Relaxed crystal structures

Na2NiAl10O17 (R-3m), relaxed in r2SCAN:
{"group": "R-3m", "cell": {"a": 5.63, "c": 33.357}, "sites": [["Ni", "3a", 0, 0, 0], ["Al", "6c", 0, 0, 0.351], ["Al", "18h", 0.8338, 0.1662, 0.0711], ["Al", "6c", 0, 0, 0.4492], ["O", "18h", 0.1627, 0.8373, 0.0371], ["O", "6c", 0, 0, 0.2965], ["O", "6c", 0, 0, 0.0981], ["O", "18h", 0.1596, 0.8404, 0.2335], ["O", "3b", 0, 0, 0.5], ["Na", "6c", 0, 0, 0.1779]]}

Na2LaNiAl21O35 (P-1), relaxed in r2SCAN:
{"group": "P-1", "cell": {"a": 5.606, "b": 9.791, "c": 11.556, "alpha": 82.42, "beta": 76.27, "gamma": 90.71}, "sites": [["La", "1d", 0.5, 0, 0], ["Ni", "1h", 0.5, 0.5, 0.5], ["Na", "2i", 0.254, 0.3802, 0.0267], ["Al", "1b", 0, 0, 0.5], ["Al", "2i", 0.3444, 0.7681, 0.8464], ["Al", "2i", 0.8048, 0.2884, 0.8496], ["Al", "2i", 0.4669, 0.8251, 0.5497], ["Al", "2i", 0.9685, 0.3205, 0.5518], ["Al", "2i", 0.6461, 0.0576, 0.6976], ["Al", "2i", 0.1458, 0.5486, 0.7138], ["Al", "2i", 0.9076, 0.8028, 0.7088], ["Al", "2i", 0.3833, 0.2959, 0.7091], ["Al", "2i", 0.6472, 0.5488, 0.7097], ["Al", "2i", 0.0765, 0.0304, 0.8413], ["O", "1a", 0, 0, 0], ["O", "2i", 0.3348, 0.7541, -0.0016], ["O", "2i", 0.8283, 0.9514, 0.8027], ["O", "2i", 0.356, 0.452, 0.7932], ["O", "2i", 0.6253, 0.7002, 0.7914], ["O", "2i", 0.0912, 0.2102, 0.8111], ["O", "2i", 0.362, 0.9526, 0.8084], ["O", "2i", 0.8476, 0.4648, 0.8054], ["O", "2i", 0.0939, 0.7011, 0.8037], ["O", "2i", 0.5838, 0.1923, 0.8011], ["O", "2i", 0.4558, 0.1586, 0.6089], ["O", "2i", 0.9482, 0.6452, 0.6121], ["O", "2i", 0.1761, 0.8946, 0.6021], ["O", "2i", 0.9341, 0.1413, 0.5979], ["O", "2i", 0.707, 0.9065, 0.6046], ["O", "2i", 0.6897, 0.4015, 0.6134], ["O", "2i", 0.4439, 0.6448, 0.612], ["O", "2i", 0.1943, 0.3994, 0.6125]]}

Na2BaNiAl20TiO35 (P-1), relaxed in r2SCAN:
{"group": "P-1", "cell": {"a": 5.628, "b": 9.799, "c": 11.728, "alpha": 82.81, "beta": 76.6, "gamma": 90.7}, "sites": [["Ba", "1d", 0.5, 0, 0], ["Ni", "1h", 0.5, 0.5, 0.5], ["Na", "2i", 0.254, 0.3881, 0.033], ["Ti", "1b", 0, 0, 0.5], ["Al", "2i", 0.3427, 0.7649, 0.8475], ["Al", "2i", 0.8094, 0.2913, 0.8506], ["Al", "2i", 0.4682, 0.8211, 0.5474], ["Al", "2i", 0.9683, 0.3251, 0.5517], ["Al", "2i", 0.6405, 0.0571, 0.7028], ["Al", "2i", 0.1483, 0.5486, 0.7109], ["Al", "2i", 0.9095, 0.801, 0.7111], ["Al", "2i", 0.3847, 0.2963, 0.7097], ["Al", "2i", 0.6493, 0.5494, 0.7071], ["Al", "2i", 0.0761, 0.0294, 0.8445], ["O", "1a", 0, 0, 0], ["O", "2i", 0.3159, 0.7293, -0.0018], ["O", "2i", 0.8413, 0.9537, 0.7925], ["O", "2i", 0.3598, 0.4542, 0.7883], ["O", "2i", 0.6268, 0.7019, 0.7883], ["O", "2i", 0.0937, 0.2096, 0.8101], ["O", "2i", 0.3588, 0.9493, 0.8042], ["O", "2i", 0.8529, 0.4661, 0.798], ["O", "2i", 0.0974, 0.7006, 0.7987], ["O", "2i", 0.5921, 0.1986, 0.7965], ["O", "2i", 0.4598, 0.1585, 0.6087], ["O", "2i", 0.9493, 0.6471, 0.6097], ["O", "2i", 0.1791, 0.8915, 0.601], ["O", "2i", 0.9332, 0.1447, 0.5983], ["O", "2i", 0.7011, 0.906, 0.6038], ["O", "2i", 0.6908, 0.4042, 0.6101], ["O", "2i", 0.4453, 0.6445, 0.6102], ["O", "2i", 0.1973, 0.3989, 0.6113]]}

Ga3Al5O12 (C2/m), relaxed in r2SCAN:
{"group": "C2/m", "cell": {"a": 9.796, "b": 5.693, "c": 13.756, "beta": 89.48}, "sites": [["Ga", "4i", 0.3333, 0, 0.0473], ["Ga", "4i", 0.0045, 0, 0.3784], ["Ga", "4i", 0.6746, 0, 0.7064], ["Al", "4i", 0.6549, 0, 0.3386], ["Al", "4i", 0.8341, 0, 0.1616], ["Al", "8j", 0.0795, 0.2448, 0.161], ["Al", "4f", 0.25, 0.25, 0.5], ["O", "4i", 0.1602, 0, 0.096], ["O", "4i", 0.8205, 0, 0.418], ["O", "4i", 0.4897, 0, 0.7529], ["O", "8j", 0.9179, 0.2416, 0.0959], ["O", "8j", 0.5995, 0.2419, 0.4147], ["O", "8j", 0.2616, 0.2231, 0.755], ["O", "4i", 0.6642, 0, 0.0908], ["O", "4i", 0.3215, 0, 0.4246], ["O", "4i", 0.0031, 0, 0.7604]]}

Na2NiGa6Al20O41 (C2/m), relaxed in r2SCAN:
{"group": "C2/m", "cell": {"a": 9.715, "b": 5.669, "c": 25.191, "beta": 97.01}, "sites": [["Na", "4i", 0.6724, 0, 0.5154], ["Ni", "2a", 0, 0, 0], ["Ga", "4i", 0.5151, 0, 0.0729], ["Ga", "4i", 0.2481, 0, 0.2534], ["Ga", "4i", 0.9404, 0, 0.2964], ["Al", "4e", 0.25, 0.25, 0], ["Al", "4i", 0.8557, 0, 0.0963], ["Al", "4i", 0.2133, 0, 0.1164], ["Al", "8j", 0.9802, 0.2504, 0.1844], ["Al", "4i", 0.603, 0, 0.2742], ["Al", "4i", 0.4604, 0, 0.3723], ["Al", "8j", 0.7099, 0.2501, 0.3725], ["Al", "4i", 0.978, 0, 0.4323], ["O", "4i", 0.6893, 0, 0.0442], ["O", "8j", 0.917, 0.2336, 0.0455], ["O", "4i", 0.1907, 0, 0.0431], ["O", "4i", 0.0405, 0, 0.1382], ["O", "8j", 0.8118, 0.2492, 0.1366], ["O", "4i", 0.5417, 0, 0.1447], ["O", "4i", 0.4238, 0, 0.2302], ["O", "8j", 0.6459, 0.2424, 0.2326], ["O", "4i", 0.9201, 0, 0.2244], ["O", "4i", 0.7669, 0, 0.3241], ["O", "8j", 0.5353, 0.2265, 0.3252], ["O", "4i", 0.2799, 0, 0.33], ["O", "4i", 0.6395, 0, 0.409], ["O", "4i", 0.1435, 0, 0.4101], ["O", "8j", 0.886, 0.2585, 0.4104], ["O", "2c", 0, 0, 0.5]]}

Na2NiGa6Al20O41 (C2/m), relaxed in HSE06:
{"group": "C2/m", "cell": {"a": 9.717, "b": 5.664, "c": 25.184, "beta": 97.07}, "sites": [["Na", "4i", 0.6726, 0, 0.5158], ["Ni", "2a", 0, 0, 0], ["Ga", "4i", 0.5149, 0, 0.073], ["Ga", "4i", 0.2474, 0, 0.2534], ["Ga", "4i", 0.9398, 0, 0.2963], ["Al", "4e", 0.25, 0.25, 0], ["Al", "4i", 0.8558, 0, 0.0962], ["Al", "4i", 0.2135, 0, 0.1163], ["Al", "8j", 0.9799, 0.2504, 0.1844], ["Al", "4i", 0.602, 0, 0.2742], ["Al", "4i", 0.4601, 0, 0.3723], ["Al", "8j", 0.7095, 0.2499, 0.3724], ["Al", "4i", 0.9779, 0, 0.4323], ["O", "4i", 0.6891, 0, 0.0442], ["O", "8j", 0.9169, 0.2337, 0.0454], ["O", "4i", 0.1907, 0, 0.043], ["O", "4i", 0.0408, 0, 0.1381], ["O", "8j", 0.8119, 0.2491, 0.1364], ["O", "4i", 0.5409, 0, 0.1447], ["O", "4i", 0.4228, 0, 0.2302], ["O", "8j", 0.645, 0.2424, 0.2328], ["O", "4i", 0.9201, 0, 0.2243], ["O", "4i", 0.7663, 0, 0.3241], ["O", "8j", 0.5346, 0.2267, 0.3252], ["O", "4i", 0.2794, 0, 0.33], ["O", "4i", 0.6392, 0, 0.4089], ["O", "4i", 0.1433, 0, 0.4101], ["O", "8j", 0.8857, 0.2584, 0.4103], ["O", "2c", 0, 0, 0.5]]}

Na2LaNiGa2Al19O35 (P-1), relaxed in r2SCAN:
{"group": "P-1", "cell": {"a": 5.618, "b": 9.829, "c": 11.573, "alpha": 82.23, "beta": 76.34, "gamma": 90.65}, "sites": [["La", "1d", 0.5, 0, 0], ["Ni", "1h", 0.5, 0.5, 0.5], ["Na", "2i", 0.2543, 0.3806, 0.025], ["Al", "1b", 0, 0, 0.5], ["Al", "2i", 0.3432, 0.7688, 0.8474], ["Al", "2i", 0.8053, 0.2874, 0.8495], ["Al", "2i", 0.4658, 0.8238, 0.5503], ["Ga", "2i", 0.9684, 0.3194, 0.5517], ["Al", "2i", 0.6433, 0.056, 0.6981], ["Al", "2i", 0.1451, 0.5485, 0.7167], ["Al", "2i", 0.9061, 0.8021, 0.7103], ["Al", "2i", 0.384, 0.2959, 0.7105], ["Al", "2i", 0.6444, 0.549, 0.7129], ["Al", "2i", 0.0747, 0.03, 0.8414], ["O", "1a", 0, 0, 0], ["O", "2i", 0.334, 0.7571, -0.001], ["O", "2i", 0.8267, 0.95, 0.8039], ["O", "2i", 0.3546, 0.4517, 0.7965], ["O", "2i", 0.6232, 0.7, 0.7937], ["O", "2i", 0.0915, 0.2095, 0.8105], ["O", "2i", 0.3604, 0.9529, 0.8078], ["O", "2i", 0.8468, 0.4637, 0.8075], ["O", "2i", 0.093, 0.701, 0.8058], ["O", "2i", 0.5851, 0.1916, 0.8006], ["O", "2i", 0.4588, 0.1603, 0.6082], ["O", "2i", 0.9447, 0.6443, 0.6179], ["O", "2i", 0.1741, 0.892, 0.6016], ["O", "2i", 0.9364, 0.1344, 0.6015], ["O", "2i", 0.7054, 0.9056, 0.6048], ["O", "2i", 0.6814, 0.404, 0.6164], ["O", "2i", 0.443, 0.6445, 0.6135], ["O", "2i", 0.1997, 0.4025, 0.6151]]}

Na2AcNiAl21O35 (P-1), relaxed in r2SCAN:
{"group": "P-1", "cell": {"a": 5.614, "b": 9.794, "c": 11.602, "alpha": 82.44, "beta": 76.36, "gamma": 90.59}, "sites": [["Ac", "1d", 0.5, 0, 0], ["Ni", "1h", 0.5, 0.5, 0.5], ["Na", "2i", 0.2524, 0.3846, 0.0306], ["Al", "1b", 0, 0, 0.5], ["Al", "2i", 0.343, 0.7658, 0.8456], ["Al", "2i", 0.808, 0.29, 0.8496], ["Al", "2i", 0.4673, 0.8252, 0.549], ["Al", "2i", 0.9688, 0.3204, 0.5521], ["Al", "2i", 0.6481, 0.0579, 0.6965], ["Al", "2i", 0.1468, 0.5488, 0.7121], ["Al", "2i", 0.9084, 0.8028, 0.7072], ["Al", "2i", 0.385, 0.2963, 0.7089], ["Al", "2i", 0.6481, 0.5492, 0.7083], ["Al", "2i", 0.0775, 0.0299, 0.8403], ["O", "1a", 0, 0, 0], ["O", "2i", 0.3275, 0.7462, -0.002], ["O", "2i", 0.8318, 0.9515, 0.8002], ["O", "2i", 0.3574, 0.4527, 0.7917], ["O", "2i", 0.626, 0.7007, 0.7899], ["O", "2i", 0.0934, 0.2099, 0.8113], ["O", "2i", 0.3615, 0.9509, 0.807], ["O", "2i", 0.8496, 0.4656, 0.8032], ["O", "2i", 0.0938, 0.7008, 0.8016], ["O", "2i", 0.5879, 0.1935, 0.8003], ["O", "2i", 0.4565, 0.1588, 0.6092], ["O", "2i", 0.9482, 0.6454, 0.611], ["O", "2i", 0.1765, 0.8942, 0.601], ["O", "2i", 0.935, 0.1414, 0.5978], ["O", "2i", 0.7074, 0.9068, 0.6037], ["O", "2i", 0.6902, 0.4018, 0.6127], ["O", "2i", 0.4444, 0.6451, 0.6111], ["O", "2i", 0.1951, 0.3992, 0.6123]]}

Na2NiAl10O17 (R3m), relaxed in r2SCAN:
{"group": "R3m", "cell": {"a": 5.627, "c": 33.586}, "sites": [["Al", "3a", 0, 0, 0], ["Ni", "3a", 0, 0, 0.3479], ["Al", "3a", 0, 0, 0.6493], ["Al", "9b", 0.8352, 0.1648, 0.0699], ["Al", "9b", 0.1685, 0.8315, 0.9267], ["Al", "3a", 0, 0, 0.4463], ["Al", "3a", 0, 0, 0.5473], ["O", "9b", 0.1486, 0.8514, 0.0353], ["O", "9b", 0.8431, 0.1569, 0.9644], ["O", "3a", 0, 0, 0.2891], ["O", "3a", 0, 0, 0.7025], ["O", "3a", 0, 0, 0.0991], ["O", "3a", 0, 0, 0.9017], ["O", "9b", 0.1629, 0.8371, 0.2314], ["O", "9b", 0.8399, 0.1601, 0.7642], ["O", "3a", 0, 0, 0.497], ["Na", "3a", 0, 0, 0.1744], ["Na", "3a", 0, 0, 0.8178]]}

Na2NiGa6Al20O41 (Cm), relaxed in r2SCAN:
{"group": "Cm", "cell": {"a": 9.773, "b": 5.669, "c": 25.029, "beta": 97.24}, "sites": [["Na", "2a", 0.6983, 0, 0.514], ["Na", "2a", 0.352, 0, 0.4868], ["Ni", "2a", 0.409, 0, 0.7251], ["Ga", "2a", 0.5149, 0, 0.0697], ["Ga", "2a", 0.2098, 0, 0.1163], ["Ga", "2a", 0.2477, 0, 0.2529], ["Ga", "2a", 0.9411, 0, 0.2971], ["Ga", "2a", 0.7499, 0, 0.7507], ["Ga", "2a", 0.0673, 0, 0.7008], ["Al", "2a", -0.0018, 0, -0.0039], ["Al", "4b", 0.2432, 0.2447, -0.0042], ["Al", "2a", 0.8532, 0, 0.0943], ["Al", "4b", 0.9788, 0.2502, 0.1839], ["Al", "2a", 0.6043, 0, 0.274], ["Al", "2a", 0.4628, 0, 0.3722], ["Al", "4b", 0.7121, 0.2505, 0.3733], ["Al", "2a", 0.9798, 0, 0.433], ["Al", "2a", 0.4758, 0, 0.9355], ["Al", "2a", 0.7918, 0, 0.8826], ["Al", "2a", 0.2699, 0, 0.8223], ["Al", "4b", 0.0241, 0.2457, 0.8224], ["Al", "2a", 0.5447, 0, 0.6276], ["Al", "4b", 0.2953, 0.2484, 0.6284], ["Al", "2a", 0.0249, 0, 0.5687], ["O", "2a", 0.691, 0, 0.0437], ["O", "4b", 0.9183, 0.2228, 0.0426], ["O", "2a", 0.1757, 0, 0.0391], ["O", "2a", 0.0339, 0, 0.1384], ["O", "4b", 0.8121, 0.2421, 0.1365], ["O", "2a", 0.5367, 0, 0.1423], ["O", "2a", 0.4236, 0, 0.2299], ["O", "4b", 0.6454, 0.2422, 0.2318], ["O", "2a", 0.9202, 0, 0.2249], ["O", "2a", 0.7677, 0, 0.3243], ["O", "4b", 0.5374, 0.2268, 0.3255], ["O", "2a", 0.2805, 0, 0.3301], ["O", "2a", 0.6421, 0, 0.4098], ["O", "2a", 0.1468, 0, 0.4123], ["O", "4b", 0.8891, 0.2587, 0.4102], ["O", "2a", -0.0184, 0, 0.5008], ["O", "2a", 0.3163, 0, 0.9603], ["O", "4b", 0.0671, 0.2489, 0.9603], ["O", "2a", 0.8145, 0, 0.956], ["O", "2a", 0.9529, 0, 0.8582], ["O", "4b", 0.2001, 0.2468, 0.8583], ["O", "2a", 0.4522, 0, 0.8619], ["O", "2a", 0.5804, 0, 0.7772], ["O", "4b", 0.3473, 0.2326, 0.7769], ["O", "2a", 0.0916, 0, 0.777], ["O", "2a", 0.2343, 0, 0.6734], ["O", "4b", 0.4722, 0.2356, 0.6738], ["O", "2a", 0.7253, 0, 0.6739], ["O", "2a", 0.3666, 0, 0.5913], ["O", "2a", 0.8605, 0, 0.5919], ["O", "4b", 0.1199, 0.2597, 0.5891]]}

Na2Mg2NiAl22Ti2O41 (C2/m), relaxed in r2SCAN:
{"group": "C2/m", "cell": {"a": 9.772, "b": 5.639, "c": 25.266, "beta": 97.44}, "sites": [["Na", "4i", 0.3409, 0, 0.5225], ["Ni", "2a", 0, 0, 0], ["Al", "4i", 0.5196, 0, 0.0714], ["Mg", "4i", 0.2069, 0, 0.1186], ["Al", "4i", 0.933, 0, 0.2995], ["Al", "4e", 0.25, 0.25, 0], ["Al", "4i", 0.8651, 0, 0.0956], ["Al", "4i", 0.7283, 0, 0.1874], ["Al", "8j", 0.9788, 0.2503, 0.1873], ["Ti", "4i", 0.2537, 0, 0.2622], ["Al", "4i", 0.4599, 0, 0.3677], ["Al", "8j", 0.7036, 0.2437, 0.3677], ["Al", "4i", 0.9772, 0, 0.4321], ["O", "4i", 0.6862, 0, 0.0458], ["O", "8j", 0.9204, 0.2434, 0.0482], ["O", "4i", 0.1898, 0, 0.0381], ["O", "4i", 0.0269, 0, 0.1409], ["O", "8j", 0.8063, 0.2187, 0.1415], ["O", "4i", 0.5469, 0, 0.1424], ["O", "4i", 0.4067, 0, 0.2224], ["O", "8j", 0.157, 0.2497, 0.2225], ["O", "4i", 0.909, 0, 0.2272], ["O", "4i", 0.1154, 0, 0.3176], ["O", "8j", 0.3508, 0.2354, 0.3176], ["O", "4i", 0.6101, 0, 0.3311], ["O", "4i", 0.3, 0, 0.4003], ["O", "4i", 0.8005, 0, 0.4077], ["O", "8j", 0.0534, 0.2529, 0.4077], ["O", "2c", 0, 0, 0.5]]}

Na2Mg2NiGa4Al18Ti2O41 (C2/m), relaxed in r2SCAN:
{"group": "C2/m", "cell": {"a": 9.825, "b": 5.667, "c": 25.361, "beta": 97.47}, "sites": [["Na", "4i", 0.3406, 0, 0.5213], ["Ni", "2a", 0, 0, 0], ["Ga", "4i", 0.5194, 0, 0.0717], ["Mg", "4i", 0.2064, 0, 0.1188], ["Ga", "4i", 0.9336, 0, 0.3016], ["Al", "4e", 0.25, 0.25, 0], ["Al", "4i", 0.8647, 0, 0.0962], ["Al", "4i", 0.7284, 0, 0.1881], ["Al", "8j", 0.9786, 0.2501, 0.188], ["Ti", "4i", 0.2535, 0, 0.2624], ["Al", "4i", 0.46, 0, 0.369], ["Al", "8j", 0.704, 0.244, 0.369], ["Al", "4i", 0.9772, 0, 0.4325], ["O", "4i", 0.6899, 0, 0.0452], ["O", "8j", 0.918, 0.236, 0.0476], ["O", "4i", 0.1903, 0, 0.0386], ["O", "4i", 0.0266, 0, 0.1412], ["O", "8j", 0.8059, 0.2188, 0.1418], ["O", "4i", 0.5475, 0, 0.1452], ["O", "4i", 0.4064, 0, 0.2232], ["O", "8j", 0.1571, 0.2492, 0.2233], ["O", "4i", 0.9084, 0, 0.2263], ["O", "4i", 0.121, 0, 0.3195], ["O", "8j", 0.3487, 0.2279, 0.3194], ["O", "4i", 0.6105, 0, 0.3326], ["O", "4i", 0.3006, 0, 0.4022], ["O", "4i", 0.801, 0, 0.4084], ["O", "8j", 0.0533, 0.2522, 0.4083], ["O", "2c", 0, 0, 0.5]]}

Na2Mg2NiGa4Al18Ti2O41 (R3m), relaxed in r2SCAN:
{"group": "R3m", "cell": {"a": 5.67, "c": 75.412}, "sites": [["Na", "3a", 0, 0, 0.8388], ["Na", "3a", 0, 0, 0.1587], ["Mg", "3a", 0, 0, 0.0239], ["Mg", "3a", 0, 0, 0.707], ["Ni", "3a", 0, 0, 0.6359], ["Ga", "3a", 0, 0, 0.9772], ["Ga", "3a", 0, 0, 0.2933], ["Ga", "3a", 0, 0, 0.4336], ["Ga", "3a", 0, 0, 0.5662], ["Ti", "3a", 0, 0, 0.754], ["Ti", "3a", 0, 0, 0.2454], ["Al", "9b", 0.4997, 0.5003, 0.0006], ["Al", "3a", 0, 0, 0.3649], ["Al", "9b", 0.1648, 0.8352, 0.0624], ["Al", "9b", 0.8353, 0.1647, 0.9372], ["Al", "9b", 0.837, 0.163, 0.1229], ["Al", "9b", 0.162, 0.838, 0.8767], ["Al", "3a", 0, 0, 0.4772], ["Al", "3a", 0, 0, 0.5223], ["O", "9b", 0.1852, 0.8148, 0.0142], ["O", "3a", 0, 0, 0.6795], ["O", "9b", 0.4795, 0.5205, 0.0468], ["O", "3a", 0, 0, 0.0492], ["O", "9b", 0.8313, 0.1687, 0.0745], ["O", "3a", 0, 0, 0.4085], ["O", "9b", 0.5143, 0.4857, 0.1067], ["O", "3a", 0, 0, 0.1109], ["O", "3a", 0, 0, 0.801], ["O", "9b", 0.1646, 0.8354, 0.1362], ["O", "3a", 0, 0, 0.4999], ["O", "9b", 0.8255, 0.1745, 0.9864], ["O", "3a", 0, 0, 0.3188], ["O", "9b", 0.512, 0.488, 0.9523], ["O", "3a", 0, 0, 0.9521], ["O", "9b", 0.166, 0.834, 0.9254], ["O", "3a", 0, 0, 0.5917], ["O", "9b", 0.4854, 0.5146, 0.8936], ["O", "3a", 0, 0, 0.889], ["O", "3a", 0, 0, 0.1994], ["O", "9b", 0.8346, 0.1654, 0.8639]]}

Na2Mg2NiGa4Al18Ti2O41 (Cm), relaxed in r2SCAN:
{"group": "Cm", "cell": {"a": 9.859, "b": 5.702, "c": 25.198, "beta": 97.16}, "sites": [["Na", "2a", 0.7071, 0, 0.5125], ["Na", "2a", 0.3576, 0, 0.4877], ["Ni", "2a", 0.4081, 0, 0.7245], ["Mg", "2a", 0.5237, 0, 0.0731], ["Ga", "2a", 0.211, 0, 0.1172], ["Ga", "2a", 0.2539, 0, 0.2589], ["Mg", "2a", 0.9475, 0, 0.2984], ["Ga", "2a", 0.7487, 0, 0.7496], ["Ga", "2a", 0.0662, 0, 0.6995], ["Ti", "2a", 1.0039, 0, 0.9953], ["Al", "4b", 0.2501, 0.2503, 0.9953], ["Al", "2a", 0.8543, 0, 0.0916], ["Al", "4b", 0.9736, 0.2487, 0.1833], ["Ti", "2a", 0.6136, 0, 0.2776], ["Al", "2a", 0.4678, 0, 0.3756], ["Al", "4b", 0.7132, 0.2498, 0.3778], ["Al", "2a", 0.9806, 0, 0.4348], ["Al", "2a", 0.4748, 0, 0.933], ["Al", "2a", 0.7893, 0, 0.8788], ["Al", "2a", 0.2682, 0, 0.8204], ["Al", "4b", 0.0228, 0.2451, 0.8203], ["Al", "2a", 0.5441, 0, 0.6276], ["Al", "4b", 0.2947, 0.2482, 0.6285], ["Al", "2a", 0.0244, 0, 0.5694], ["O", "2a", 0.6985, 0, 0.0394], ["O", "4b", 0.9194, 0.2207, 0.0401], ["O", "2a", 0.1821, 0, 0.0375], ["O", "2a", 0.0343, 0, 0.1354], ["O", "4b", 0.8103, 0.2397, 0.1336], ["O", "2a", 0.5337, 0, 0.1486], ["O", "2a", 0.4197, 0, 0.232], ["O", "4b", 0.6496, 0.2485, 0.2343], ["O", "2a", 0.9255, 0, 0.2219], ["O", "2a", 0.7705, 0, 0.3291], ["O", "4b", 0.5433, 0.2237, 0.3313], ["O", "2a", 0.2824, 0, 0.3339], ["O", "2a", 0.6464, 0, 0.4154], ["O", "2a", 0.1496, 0, 0.4167], ["O", "4b", 0.8909, 0.2598, 0.4131], ["O", "2a", 0.9777, 0, 0.5024], ["O", "2a", 0.3184, 0, 0.9591], ["O", "4b", 0.0723, 0.2545, 0.9573], ["O", "2a", 0.8145, 0, 0.9515], ["O", "2a", 0.9519, 0, 0.8565], ["O", "4b", 0.1981, 0.2462, 0.8563], ["O", "2a", 0.4508, 0, 0.8604], ["O", "2a", 0.5794, 0, 0.7763], ["O", "4b", 0.3462, 0.2332, 0.7761], ["O", "2a", 0.0904, 0, 0.7758], ["O", "2a", 0.2342, 0, 0.6738], ["O", "4b", 0.4714, 0.2351, 0.674], ["O", "2a", 0.7245, 0, 0.674], ["O", "2a", 0.3666, 0, 0.5924], ["O", "2a", 0.8609, 0, 0.5932], ["O", "4b", 0.1196, 0.2584, 0.5903]]}
